Relaxed structures from a DFT study of the reaction PH3(g) → PH2* + H* (dissociative adsorption; PH2 goes to the Ga atom and H to the As atom) at two bonded surface atoms (bare Ga and bare As) on clean GaAs(110)

They can include metastable forms and reference structures, such as a clean host or a free molecule. Learned potentials proposed many of the starting structures, and made any amorphous part.

A slab (As30Ga30H15P), relaxed in r2SCAN+rVV10 with the first 24 atoms held:
76
Lattice="11.9806 0 0 0 11.2954 0 0 0 25" pbc="T T F"
H 0 0.529 6.033
H 3.994 0.529 6.033
H 7.987 0.529 6.033
H 1.997 3.73 6
H 5.99 3.73 6
H 9.984 3.73 6
H 0 6.176 6.033
H 3.994 6.176 6.033
H 7.987 6.176 6.033
H 1.997 9.378 6
H 5.99 9.378 6
H 9.984 9.378 6
As 0 1.412 7.282
As 3.994 1.412 7.282
As 7.987 1.412 7.282
Ga 1.997 2.824 7.282
Ga 5.99 2.824 7.282
Ga 9.984 2.824 7.282
As 0 7.06 7.282
As 3.994 7.06 7.282
As 7.987 7.06 7.282
Ga 1.997 8.472 7.282
Ga 5.99 8.472 7.282
Ga 9.984 8.472 7.282
Ga -0.001 5.571 9.24
Ga 3.998 5.571 9.24
Ga 7.983 5.571 9.241
Ga 0 11.223 9.243
Ga 3.992 11.223 9.244
Ga 7.988 11.223 9.244
As 1.998 4.162 9.292
As 5.99 4.155 9.295
As 9.983 4.161 9.293
As 1.996 9.809 9.291
As 5.99 9.812 9.29
As 9.984 9.809 9.291
As 0.002 1.319 11.268
As 3.993 1.318 11.269
As 7.988 1.319 11.269
Ga 1.999 2.741 11.262
Ga 5.991 2.738 11.268
Ga 9.984 2.74 11.264
As 3.995 6.965 11.263
As 7.985 6.963 11.266
As 11.979 6.957 11.266
Ga 1.994 8.379 11.253
Ga 5.991 8.39 11.258
Ga 9.984 8.381 11.255
As 2.001 9.815 13.243
As 5.993 9.84 13.245
As 9.98 9.826 13.24
As 5.989 4.149 13.257
As 2.002 4.17 13.265
As 9.979 4.17 13.266
Ga 0 5.584 13.329
Ga 4.01 5.583 13.318
Ga 7.972 5.583 13.324
Ga 0.003 11.233 13.324
Ga 3.988 11.25 13.335
Ga 7.991 11.261 13.342
Ga 1.996 2.326 14.826
Ga 9.977 2.33 14.83
Ga 1.993 7.991 14.813
Ga 5.997 8.014 14.804
Ga 10.005 8.005 14.806
Ga 5.976 2.486 15.03
As 3.982 1.131 15.48
As 7.983 1.15 15.488
As 11.977 1.141 15.481
As 0.003 6.799 15.487
As 4.006 6.816 15.468
As 7.998 6.83 15.466
P 5.921 3.789 17.136
H 6.828 4.845 17.358
H 4.717 4.388 17.555
H 6.194 2.967 18.248
